Relaxed structures from a DFT study of interstitial H at the I2 stacking fault on (0001) in GaN (P63mc)

They can include metastable forms and reference structures, such as a clean host or a free molecule. Learned potentials proposed many of the starting structures, and made any amorphous part.

A guest at one site (Ga120HN120, charge +1), relaxed in r2SCAN:
241
Lattice="9.551 -5.5143 0 0 11.0286 0 -1.5918 -0.9191 25.9299" pbc="T T T"
N 4.777 -2.761 1.938
N 7.956 -2.753 1.938
N -0.004 -0.001 1.936
N 6.374 -0.001 1.936
N 7.965 2.762 1.938
N -0.004 5.519 1.938
N 3.185 5.522 1.936
N 6.373 5.519 1.938
N 1.593 8.268 1.938
N 3.185 0.004 1.963
N 1.595 2.758 1.963
N 4.775 2.758 1.963
Ga 6.368 -3.674 2.574
Ga 1.58 -0.927 2.558
Ga 4.79 -0.927 2.558
Ga 7.963 -0.919 2.576
Ga -0.014 1.833 2.558
Ga 3.185 1.84 2.586
Ga 6.383 1.833 2.558
Ga 1.591 4.613 2.558
Ga 4.778 4.613 2.558
Ga 7.958 4.596 2.576
Ga 0.001 7.354 2.574
Ga 3.185 7.357 2.576
N 6.368 -3.674 4.532
N 1.571 -0.935 4.514
N 4.799 -0.935 4.514
N 7.962 -0.919 4.535
N -0.025 1.83 4.514
N 6.395 1.83 4.514
N 1.588 4.625 4.514
N 4.781 4.625 4.514
N 7.958 4.596 4.535
N 0.001 7.354 4.532
N 3.185 7.357 4.535
N 3.185 1.84 4.615
Ga 3.185 -0.086 5.088
Ga 1.517 2.803 5.088
Ga 4.853 2.803 5.088
Ga 4.781 -2.768 5.175
Ga 7.947 -2.753 5.175
Ga -0.005 -0.002 5.171
Ga 6.374 -0.002 5.171
Ga 7.973 2.761 5.175
Ga -0.008 5.526 5.175
Ga 3.185 5.523 5.171
Ga 6.377 5.526 5.175
Ga 1.589 8.261 5.175
N 4.777 -2.754 7.13
N 7.961 -2.756 7.13
N 0.004 0.004 7.126
N 3.185 -0.04 7.076
N 6.365 0.004 7.126
Ga 3.185 1.84 7.072
N 1.557 2.78 7.076
N 4.813 2.78 7.076
N 7.959 2.758 7.13
N 0.002 5.515 7.13
N 3.185 5.513 7.126
N 6.367 5.515 7.13
N 1.593 8.275 7.13
Ga 6.368 -3.674 7.775
Ga 1.584 -0.921 7.777
Ga 4.786 -0.921 7.777
Ga 7.961 -0.918 7.774
Ga -0.006 1.834 7.777
Ga 6.376 1.834 7.777
Ga 1.595 4.607 7.777
Ga 4.775 4.607 7.777
Ga 7.959 4.596 7.774
Ga 0.001 7.354 7.775
Ga 3.185 7.355 7.774
H 3.185 1.839 8.985
N 6.368 -3.674 9.725
N 1.598 -0.917 9.726
N 4.771 -0.917 9.726
N 7.956 -0.915 9.724
N 0.004 1.844 9.726
N 6.365 1.844 9.726
N 1.591 4.592 9.726
N 4.779 4.592 9.726
N 7.965 4.6 9.724
N 3.185 7.349 9.724
N 0.001 7.354 9.725
N 3.185 1.84 9.994
Ga 4.777 -2.764 10.374
Ga 7.953 -2.751 10.374
Ga 3.185 -0.064 10.44
Ga 0.003 0.003 10.376
Ga 6.366 0.003 10.376
Ga 1.536 2.792 10.439
Ga 4.834 2.792 10.439
Ga 7.968 2.763 10.374
Ga -0.006 5.52 10.374
Ga 3.185 5.514 10.376
Ga 6.376 5.52 10.374
Ga 1.593 8.265 10.374
N 4.775 -2.758 12.322
N 7.959 -2.753 12.322
N 0.004 0.003 12.323
N 6.365 0.003 12.323
N 7.962 2.761 12.322
N -0.002 5.516 12.322
N 3.185 5.513 12.323
N 6.371 5.516 12.322
N 1.594 8.27 12.322
N 3.185 -0.013 12.365
N 1.58 2.766 12.365
N 4.789 2.766 12.365
Ga 7.962 -4.591 12.972
Ga 3.185 -1.853 12.993
Ga 6.365 -1.837 12.972
Ga 1.589 0.918 12.992
Ga 4.781 0.918 12.992
Ga 7.959 0.924 12.972
Ga -0.014 3.686 12.993
Ga 3.185 3.683 12.992
Ga 6.383 3.686 12.993
Ga 1.591 6.432 12.972
Ga 4.778 6.432 12.972
Ga 0.004 9.192 12.972
N 7.962 -4.592 14.92
N 3.185 -1.843 14.934
N 6.366 -1.836 14.92
N 1.592 0.92 14.933
N 4.778 0.92 14.933
N 7.959 0.922 14.92
N -0.005 3.681 14.934
N 3.185 3.679 14.933
N 6.374 3.681 14.934
N 1.592 6.433 14.92
N 4.777 6.433 14.92
N 0.003 9.193 14.92
Ga 6.368 -3.675 15.568
Ga 1.593 -0.92 15.574
Ga 4.776 -0.92 15.574
Ga 7.955 -0.914 15.574
Ga -0.001 1.841 15.574
Ga 3.185 1.84 15.577
Ga 6.37 1.841 15.575
Ga 1.59 4.598 15.574
Ga 4.779 4.598 15.575
Ga 7.966 4.6 15.574
Ga 3.185 7.348 15.574
Ga 0.001 7.354 15.568
N 6.368 -3.675 17.515
N 1.593 -0.918 17.52
N 4.776 -0.918 17.52
N 7.958 -0.916 17.519
N 0 1.84 17.52
N 3.184 1.84 17.522
N 6.369 1.84 17.52
N 1.592 4.597 17.52
N 4.777 4.597 17.52
N 7.962 4.598 17.519
N 0.001 7.354 17.515
N 3.185 7.352 17.519
Ga 7.96 -4.593 18.16
Ga 3.184 -1.838 18.159
Ga 6.368 -1.837 18.16
Ga 1.592 0.92 18.16
Ga 4.777 0.92 18.16
Ga 7.961 0.921 18.159
Ga 0 3.678 18.159
Ga 3.184 3.678 18.16
Ga 6.37 3.679 18.159
Ga 1.592 6.435 18.16
Ga 4.777 6.435 18.159
Ga 0.002 9.192 18.16
N 7.961 -4.593 20.109
N 3.184 -1.836 20.108
N 6.368 -1.837 20.109
N 1.593 0.921 20.109
N 4.776 0.921 20.109
N 7.961 0.921 20.108
N 0.001 3.677 20.108
N 3.184 3.678 20.109
N 6.369 3.678 20.109
N 1.592 6.435 20.109
N 4.777 6.435 20.108
N 0.001 9.192 20.109
Ga 6.369 -3.675 20.745
Ga 1.593 -0.917 20.746
Ga 4.776 -0.917 20.745
Ga 7.961 -0.918 20.744
Ga 0.001 1.84 20.746
Ga 3.184 1.84 20.746
Ga 6.368 1.84 20.744
Ga 1.593 4.596 20.745
Ga 4.776 4.597 20.744
Ga 7.961 4.597 20.745
Ga 0.001 7.355 20.745
Ga 3.185 7.354 20.744
N 6.369 -3.675 22.697
N 1.593 -0.916 22.699
N 4.775 -0.917 22.698
N 7.961 -0.918 22.696
N 0.002 1.839 22.699
N 3.184 1.839 22.699
N 6.367 1.839 22.696
N 1.593 4.596 22.698
N 4.775 4.596 22.696
N 7.961 4.598 22.698
N 0.001 7.355 22.697
N 3.185 7.355 22.696
Ga 7.961 -4.593 23.332
Ga 3.184 -1.836 23.332
Ga 6.369 -1.836 23.327
Ga 1.593 0.921 23.334
Ga 4.776 0.922 23.331
Ga 7.96 0.921 23.327
Ga 0.001 3.677 23.332
Ga 3.185 3.677 23.331
Ga 6.368 3.678 23.326
Ga 1.593 6.435 23.327
Ga 4.777 6.435 23.327
Ga 0.002 9.193 23.332
N 7.962 -4.592 25.289
N 3.183 -1.836 25.289
N 6.368 -1.836 25.28
N 1.593 0.921 25.293
N 4.775 0.923 25.289
N 7.96 0.921 25.281
N 0 3.676 25.289
N 3.185 3.676 25.289
N 6.368 3.678 25.28
N 1.593 6.435 25.28
N 4.777 6.435 25.281
N 0.003 9.193 25.289
Ga 6.366 -3.673 25.911
Ga 1.593 -0.916 25.923
Ga 4.779 -0.919 25.91
Ga 7.957 -0.916 25.912
Ga 0.002 1.839 25.923
Ga 3.184 1.839 25.922
Ga 6.371 1.842 25.911
Ga 1.593 4.6 25.91
Ga 4.78 4.598 25.911
Ga 7.958 4.596 25.91
Ga 0.001 7.351 25.911
Ga 3.184 7.351 25.912

A guest at one site (Ga120HN120, charge +1), relaxed in r2SCAN:
241
Lattice="9.551 -5.5143 0 0 11.0286 0 -1.5918 -0.9191 25.9299" pbc="T T T"
Ga 4.777 -2.755 0
Ga 7.961 -2.756 0
Ga 0.002 0.002 0.001
Ga 3.186 0.002 0.001
Ga 6.369 0.002 0
Ga 1.594 2.759 0
Ga 4.777 2.759 -0.001
Ga 7.961 2.759 0
Ga 0.002 5.516 0
Ga 3.185 5.516 -0.001
Ga 6.369 5.516 0
Ga 1.594 8.274 0.001
N 3.185 5.513 1.95
N 4.777 -2.759 1.951
N 7.962 -2.759 1.951
N 0.002 -0.002 1.952
N 3.186 -0.002 1.952
N 6.369 -0.002 1.951
N 1.594 2.755 1.952
N 4.777 2.755 1.95
N 7.961 2.755 1.951
N 0.002 5.512 1.951
N 6.369 5.512 1.951
N 1.594 8.27 1.951
Ga 6.37 -3.678 2.584
Ga 1.594 -0.921 2.587
Ga 4.778 -0.921 2.586
Ga 7.962 -0.921 2.584
Ga 0.002 1.836 2.586
Ga 3.186 1.836 2.586
Ga 6.369 1.836 2.584
Ga 1.594 4.593 2.585
Ga 4.777 4.593 2.584
Ga 7.961 4.593 2.585
Ga 3.186 7.35 2.585
Ga 0.002 7.35 2.585
N 6.37 -3.682 4.537
N 1.594 -0.925 4.542
N 4.779 -0.926 4.54
N 7.962 -0.925 4.538
N 0.002 1.833 4.542
N 3.186 1.833 4.541
N 6.369 1.832 4.537
N 1.594 4.59 4.54
N 4.777 4.589 4.538
N 7.96 4.589 4.54
N 0.002 7.346 4.538
N 3.185 7.346 4.538
Ga 4.778 -2.766 5.168
Ga 7.96 -2.762 5.17
Ga 0.001 -0.007 5.169
Ga 3.187 -0.007 5.169
Ga 6.372 -0.005 5.168
Ga 7.961 2.748 5.168
Ga 1.594 2.752 5.17
Ga 4.779 2.752 5.17
Ga 0.001 5.509 5.17
Ga 3.186 5.509 5.17
Ga 6.367 5.509 5.168
Ga 1.594 8.263 5.17
N 4.779 -2.772 7.124
N 7.959 -2.765 7.128
N -0.002 -0.011 7.13
N 3.19 -0.011 7.13
N 6.375 -0.009 7.124
N 4.78 2.75 7.128
N 7.96 2.742 7.124
N 1.594 2.751 7.13
N 0.001 5.506 7.128
N 3.187 5.506 7.128
N 6.364 5.506 7.124
N 1.594 8.258 7.128
Ga 1.594 -0.933 7.744
Ga 4.79 -0.936 7.741
Ga -0.002 1.831 7.747
Ga 3.189 1.831 7.747
Ga 7.949 4.578 7.741
Ga 6.37 -3.688 7.759
Ga 7.963 -0.928 7.761
Ga 6.369 1.826 7.759
Ga 1.594 4.594 7.75
Ga 4.776 4.587 7.761
Ga 0.001 7.342 7.76
Ga 3.187 7.342 7.761
N 6.374 -3.693 9.719
N 1.594 -0.932 9.711
N 4.803 -0.947 9.699
N 7.965 -0.931 9.721
N 0.001 1.825 9.713
N 3.187 1.825 9.713
N 6.365 1.821 9.719
N 1.594 4.598 9.713
N 4.773 4.583 9.721
N 7.936 4.568 9.699
N 0 7.342 9.721
N 3.187 7.342 9.721
Ga -0.036 -0.034 10.274
Ga 3.224 -0.034 10.274
Ga 1.594 2.771 10.296
Ga 1.594 8.255 10.349
Ga 4.784 -2.778 10.351
Ga 7.958 -2.767 10.352
Ga 6.377 -0.013 10.355
Ga 4.781 2.747 10.352
Ga 7.955 2.736 10.351
Ga -0.001 5.506 10.357
Ga 3.188 5.506 10.357
Ga 6.362 5.501 10.355
N 4.782 -2.773 12.31
N 7.96 -2.768 12.312
N -0.035 -0.038 12.266
N 3.223 -0.038 12.266
N 6.366 -0.011 12.316
N 1.594 2.733 12.303
N 4.778 2.747 12.312
N 7.957 2.741 12.31
N 0.005 5.495 12.317
N 3.183 5.495 12.317
N 6.373 5.503 12.316
N 1.594 8.257 12.31
Ga 1.594 0.842 12.49
Ga 3.191 -1.873 12.949
Ga -0.003 9.156 12.949
Ga 7.95 -4.593 12.961
Ga 6.366 -1.846 12.96
Ga 4.788 0.921 12.961
Ga 7.961 0.905 12.957
Ga -0.013 3.663 12.964
Ga 3.201 3.663 12.964
Ga 6.372 3.668 12.96
Ga 1.594 6.417 12.96
Ga 4.778 6.419 12.957
H 1.594 1.507 14.233
N 7.96 -4.589 14.916
N 3.186 -1.823 14.899
N 6.369 -1.832 14.913
N 4.778 0.926 14.916
N 7.965 0.927 14.909
N 0.001 3.677 14.919
N 3.187 3.677 14.919
N 6.369 3.682 14.913
N 1.594 6.436 14.912
N 4.773 6.441 14.909
N 0.002 9.206 14.899
N 1.594 1.001 15.119
Ga 6.357 -3.669 15.565
Ga 1.594 -0.938 15.551
Ga 4.782 -0.913 15.567
Ga 7.956 -0.904 15.565
Ga 6.382 1.846 15.565
Ga 1.594 4.601 15.574
Ga 4.782 4.611 15.565
Ga 7.957 4.601 15.567
Ga 0.005 7.358 15.561
Ga 3.183 7.358 15.561
Ga -0.086 1.888 15.661
Ga 3.273 1.888 15.661
N 6.367 -3.666 17.511
N 1.594 -0.894 17.492
N 4.778 -0.907 17.511
N 7.961 -0.905 17.512
N 6.371 1.848 17.511
N 1.594 4.604 17.518
N 4.777 4.609 17.512
N 7.96 4.608 17.511
N 0.004 7.368 17.506
N 3.183 7.368 17.506
N -0.018 1.858 17.571
N 3.205 1.858 17.571
Ga 7.943 -4.592 18.186
Ga 3.185 -1.823 18.157
Ga 6.37 -1.828 18.161
Ga 1.594 0.935 18.175
Ga 4.796 0.923 18.186
Ga 7.964 0.934 18.16
Ga -0.002 3.704 18.186
Ga 3.189 3.704 18.186
Ga 6.368 3.686 18.161
Ga 1.594 6.448 18.159
Ga 4.774 6.448 18.16
Ga 0.003 9.206 18.157
N 7.956 -4.589 20.122
N 3.184 -1.827 20.101
N 6.37 -1.829 20.106
N 1.594 0.929 20.114
N 4.783 0.925 20.122
N 7.963 0.93 20.105
N 0.002 3.691 20.123
N 3.186 3.691 20.123
N 6.369 3.685 20.106
N 1.594 6.444 20.104
N 4.776 6.444 20.105
N 0.004 9.202 20.101
Ga 6.365 -3.666 20.759
Ga 1.594 -0.91 20.756
Ga 4.777 -0.914 20.757
Ga 7.958 -0.907 20.759
Ga 0 1.848 20.758
Ga 3.188 1.848 20.758
Ga 6.373 1.849 20.759
Ga 1.594 4.61 20.763
Ga 4.781 4.608 20.759
Ga 7.961 4.6 20.757
Ga 0.003 7.363 20.751
Ga 3.184 7.363 20.751
N 6.368 -3.67 22.703
N 1.594 -0.914 22.7
N 4.777 -0.915 22.702
N 7.959 -0.912 22.703
N 0.002 1.844 22.702
N 3.186 1.844 22.702
N 6.371 1.845 22.703
N 1.594 4.603 22.706
N 4.779 4.602 22.703
N 7.962 4.599 22.702
N 0.002 7.359 22.698
N 3.185 7.359 22.698
Ga 7.961 -4.59 23.343
Ga 3.185 -1.833 23.344
Ga 6.369 -1.832 23.345
Ga 1.594 0.925 23.344
Ga 4.778 0.924 23.343
Ga 7.962 0.926 23.344
Ga 0.001 3.682 23.344
Ga 3.187 3.682 23.344
Ga 6.37 3.682 23.346
Ga 1.594 6.441 23.344
Ga 4.776 6.44 23.344
Ga 0.002 9.196 23.344
N 7.961 -4.594 25.291
N 3.185 -1.836 25.291
N 6.369 -1.836 25.293
N 1.594 0.921 25.292
N 4.778 0.921 25.291
N 7.962 0.922 25.292
N 0.002 3.678 25.292
N 3.186 3.678 25.292
N 6.37 3.679 25.293
N 1.594 6.436 25.291
N 4.777 6.436 25.292
N 0.002 9.193 25.292

A guest at one site (Ga120HN120, charge +1), relaxed in r2SCAN:
241
Lattice="9.551 -5.5143 0 0 11.0286 0 -1.5918 -0.9191 25.9299" pbc="T T T"
Ga 4.78 -2.755 0.006
Ga 7.965 -2.756 0.006
Ga 0.006 0.002 0.006
Ga 3.188 0.002 0.006
Ga 6.372 0.001 0.005
Ga 1.596 2.759 0.006
Ga 4.78 2.759 0.005
Ga 7.964 2.759 0.005
Ga 0.005 5.516 0.006
Ga 3.188 5.516 0.005
Ga 6.372 5.516 0.006
Ga 1.597 8.274 0.006
N 4.778 -2.758 1.954
N 7.962 -2.758 1.954
N 0.003 -0.001 1.954
N 3.186 -0.001 1.954
N 6.369 -0.001 1.953
N 1.594 2.756 1.954
N 4.777 2.756 1.953
N 7.961 2.756 1.954
N 0.002 5.513 1.954
N 3.185 5.514 1.953
N 6.369 5.514 1.954
N 1.594 8.271 1.954
Ga 6.369 -3.677 2.592
Ga 1.594 -0.92 2.593
Ga 4.778 -0.92 2.593
Ga 7.961 -0.92 2.592
Ga 0.002 1.837 2.593
Ga 3.186 1.837 2.593
Ga 6.369 1.837 2.592
Ga 1.594 4.594 2.593
Ga 4.777 4.594 2.592
Ga 7.961 4.594 2.592
Ga 0.002 7.351 2.592
Ga 3.186 7.351 2.592
N 6.366 -3.679 4.543
N 1.591 -0.923 4.545
N 4.775 -0.923 4.545
N 7.959 -0.922 4.544
N -0.001 1.835 4.545
N 3.183 1.835 4.544
N 6.366 1.834 4.543
N 1.591 4.592 4.544
N 4.774 4.591 4.543
N 7.958 4.591 4.544
N 0 7.349 4.543
N 3.183 7.349 4.544
Ga 4.774 -2.761 5.179
Ga 7.958 -2.76 5.179
Ga -0.001 -0.004 5.178
Ga 3.183 -0.004 5.179
Ga 6.367 -0.004 5.179
Ga 1.591 2.754 5.178
Ga 4.775 2.753 5.178
Ga 7.958 2.752 5.177
Ga -0.001 5.511 5.179
Ga 3.183 5.511 5.179
Ga 6.365 5.511 5.176
Ga 1.591 8.267 5.179
N 4.772 -2.764 7.135
N 7.955 -2.762 7.133
N -0.005 -0.007 7.134
N 3.181 -0.006 7.134
N 6.365 -0.007 7.134
N 7.956 2.747 7.13
N 1.589 2.752 7.134
N 4.773 2.751 7.134
N -0.004 5.509 7.134
N 3.18 5.509 7.134
N 6.36 5.51 7.13
N 1.589 8.264 7.134
Ga 6.364 -3.683 7.766
Ga 1.589 -0.927 7.762
Ga 4.774 -0.926 7.764
Ga 7.956 -0.925 7.767
Ga -0.004 1.833 7.761
Ga 3.181 1.832 7.763
Ga 6.364 1.831 7.765
Ga 1.588 4.591 7.763
Ga 4.77 4.589 7.764
Ga 7.949 4.585 7.755
Ga -0.004 7.346 7.767
Ga 3.181 7.346 7.768
N 6.363 -3.685 9.725
N 1.586 -0.928 9.721
N 4.774 -0.929 9.723
N 7.955 -0.927 9.726
N -0.006 1.83 9.72
N 3.179 1.83 9.723
N 6.361 1.827 9.724
N 1.586 4.59 9.722
N 4.766 4.586 9.723
N 7.939 4.579 9.708
N -0.005 7.346 9.726
N 3.179 7.344 9.728
Ga -0.025 -0.019 10.316
Ga 3.183 -0.012 10.338
Ga 4.771 2.749 10.349
Ga 1.586 2.754 10.339
Ga 6.356 5.504 10.348
Ga 4.772 -2.766 10.354
Ga 7.954 -2.765 10.353
Ga 6.364 -0.009 10.354
Ga 7.952 2.747 10.351
Ga -0.005 5.507 10.353
Ga 3.177 5.506 10.354
Ga 1.587 8.263 10.355
N 4.772 -2.763 12.317
N 7.954 -2.765 12.317
N -0.05 -0.033 12.271
N 3.175 -0.008 12.311
N 6.36 -0.008 12.319
N 1.585 2.743 12.312
N 4.773 2.747 12.316
N 7.951 2.745 12.316
N -0.002 5.504 12.315
N 3.176 5.497 12.321
N 6.35 5.502 12.31
N 1.589 8.263 12.32
Ga 1.536 0.876 12.817
Ga 7.934 -4.605 12.939
Ga 3.182 -1.848 12.949
Ga 4.77 0.914 12.937
Ga 7.959 0.909 12.944
Ga -0.007 3.669 12.949
Ga 3.184 3.659 12.938
Ga 6.365 3.669 12.949
Ga 4.765 6.428 12.944
Ga -0.009 9.174 12.945
Ga 6.364 -1.845 12.953
Ga 1.588 6.423 12.953
N 1.407 0.893 14.802
H 1.987 1.732 14.805
N 7.906 -4.604 14.9
N 3.195 -1.821 14.911
N 6.377 -1.831 14.913
N 4.838 0.909 14.91
N 7.997 0.919 14.904
N 0.005 3.674 14.913
N 3.2 3.671 14.921
N 6.372 3.675 14.914
N 1.604 6.425 14.913
N 4.764 6.451 14.904
N 0.016 9.209 14.908
Ga 6.345 -3.664 15.56
Ga 1.613 -0.93 15.565
Ga 4.794 -0.929 15.573
Ga 7.967 -0.91 15.561
Ga 6.453 1.843 15.562
Ga -0.125 1.86 15.573
Ga 1.59 4.596 15.576
Ga 4.811 4.645 15.562
Ga 7.964 4.597 15.559
Ga 0.027 7.362 15.557
Ga 3.18 7.361 15.561
Ga 3.574 2.001 15.744
N 6.374 -3.669 17.508
N 1.607 -0.899 17.499
N 4.789 -0.912 17.518
N 7.97 -0.91 17.509
N 0.002 1.845 17.504
N 6.382 1.843 17.511
N 1.603 4.6 17.519
N 4.786 4.605 17.51
N 7.968 4.602 17.507
N 0.014 7.365 17.505
N 3.191 7.364 17.509
N 3.224 1.854 17.57
Ga 7.96 -4.594 18.166
Ga 3.195 -1.83 18.164
Ga 6.383 -1.836 18.164
Ga 1.592 0.929 18.153
Ga 4.824 0.901 18.211
Ga 7.981 0.926 18.164
Ga 0.007 3.685 18.165
Ga 3.193 3.719 18.201
Ga 6.38 3.684 18.164
Ga 1.601 6.446 18.162
Ga 4.784 6.448 18.165
Ga 0.01 9.201 18.156
N 7.969 -4.589 20.106
N 3.193 -1.83 20.105
N 6.378 -1.832 20.107
N 1.604 0.93 20.095
N 4.793 0.922 20.132
N 7.972 0.927 20.106
N 0.01 3.682 20.106
N 3.195 3.688 20.126
N 6.377 3.682 20.107
N 1.602 6.44 20.105
N 4.785 6.441 20.107
N 0.012 9.2 20.099
Ga 6.377 -3.67 20.757
Ga 1.602 -0.91 20.753
Ga 4.787 -0.922 20.766
Ga 7.969 -0.912 20.757
Ga 0.009 1.845 20.754
Ga 3.193 1.845 20.761
Ga 6.386 1.848 20.767
Ga 1.596 4.606 20.763
Ga 4.791 4.606 20.765
Ga 7.971 4.601 20.755
Ga 0.012 7.362 20.754
Ga 3.192 7.359 20.756
N 6.375 -3.672 22.7
N 1.6 -0.913 22.696
N 4.783 -0.917 22.705
N 7.967 -0.914 22.7
N 0.008 1.842 22.697
N 3.191 1.842 22.702
N 6.377 1.844 22.706
N 1.598 4.6 22.704
N 4.785 4.601 22.705
N 7.968 4.599 22.698
N 0.008 7.358 22.698
N 3.191 7.357 22.699
Ga 7.967 -4.592 23.345
Ga 3.189 -1.834 23.347
Ga 6.376 -1.835 23.349
Ga 1.599 0.923 23.348
Ga 4.784 0.923 23.348
Ga 7.969 0.923 23.348
Ga 0.007 3.68 23.347
Ga 3.191 3.681 23.348
Ga 1.599 6.439 23.347
Ga 4.783 6.439 23.348
Ga 0.008 9.196 23.345
Ga 6.377 3.682 23.35
N 7.965 -4.594 25.291
N 3.188 -1.836 25.293
N 6.373 -1.837 25.294
N 1.597 0.921 25.292
N 4.781 0.921 25.293
N 7.965 0.921 25.293
N 0.005 3.677 25.292
N 3.189 3.678 25.293
N 6.373 3.679 25.295
N 1.597 6.436 25.293
N 4.78 6.436 25.293
N 0.005 9.193 25.291
